Relaxed point defects in PrEuTe2 (R-3m)

Each is one defect in a periodic cell, named by the atoms that it adds and removes. Nearby atoms may have rearranged, and its site needn't be the most stable one. Unless it was free, the lattice is the bulk crystal's, which may come from another functional.

One interstitial H atom (Eu3HPr3Te6, net moment 21 μB), relaxed in r2SCAN+rVV10 with the lattice free:
13
Lattice="6.7663 3.9101 -0.0027 -13.5326 0 -0.0001 -13.5327 -2.6123 7.595" pbc="T T T"
Te -11.288 1.415 1.713
Te -6.844 1.415 1.713
Te -2.3 1.309 2.086
Eu -11.38 -1.172 3.636
Eu -6.752 -1.172 3.636
Eu -15.833 -1.29 3.889
Te -9.066 -0.126 5.607
Te -18.227 0.199 5.588
Te -13.438 0.199 5.588
H -15.833 -1.22 6.837
Pr -17.858 -2.377 7.455
Pr -13.807 -2.377 7.455
Pr -15.833 1.078 7.489
